Relaxed crystal structures

Re2O5(SO4)2 (Pba2), relaxed in r2SCAN+rVV10:
{"group": "Pba2", "cell": {"a": 8.336, "b": 9.63, "c": 5.871}, "sites": [["Re", "4c", 0.1794, 0.1073, 0], ["S", "4c", 0.1358, 0.8244, 0.3337], ["O", "2a", 0, 0, 0.9217], ["O", "4c", 0.0375, 0.1463, 0.3068], ["O", "4c", 0.1101, 0.258, 0.8959], ["O", "4c", 0.159, 0.6868, 0.1973], ["O", "4c", 0.1808, 0.8062, 0.5639], ["O", "4c", 0.1929, 0.5506, 0.7995], ["O", "4c", 0.2328, 0.9294, 0.2096]]}

TaReO6 (P21/m), relaxed in r2SCAN+rVV10:
{"group": "P2_1/m", "cell": {"a": 5.163, "b": 7.366, "c": 5.342, "beta": 90.03}, "sites": [["Ta", "2a", 0, 0, 0], ["Re", "2d", 0.5, 0, 0.5], ["O", "2e", 0.1007, 0.25, 0.0157], ["O", "2e", 0.4104, 0.25, 0.5141], ["O", "4f", 0.2164, 0.5462, 0.3012], ["O", "4f", 0.3033, 0.5457, 0.7795]]}

ReSbO6 (P21/m), relaxed in r2SCAN+rVV10:
{"group": "P2_1/m", "cell": {"a": 5.055, "b": 7.213, "c": 5.278, "beta": 90.03}, "sites": [["Re", "2a", 0, 0, 0], ["Sb", "2d", 0.5, 0, 0.5], ["O", "2e", 0.1041, 0.25, 0.9797], ["O", "2e", 0.3716, 0.25, 0.4746], ["O", "4f", 0.183, 0.5551, 0.7088], ["O", "4f", 0.2974, 0.5558, 0.1878]]}
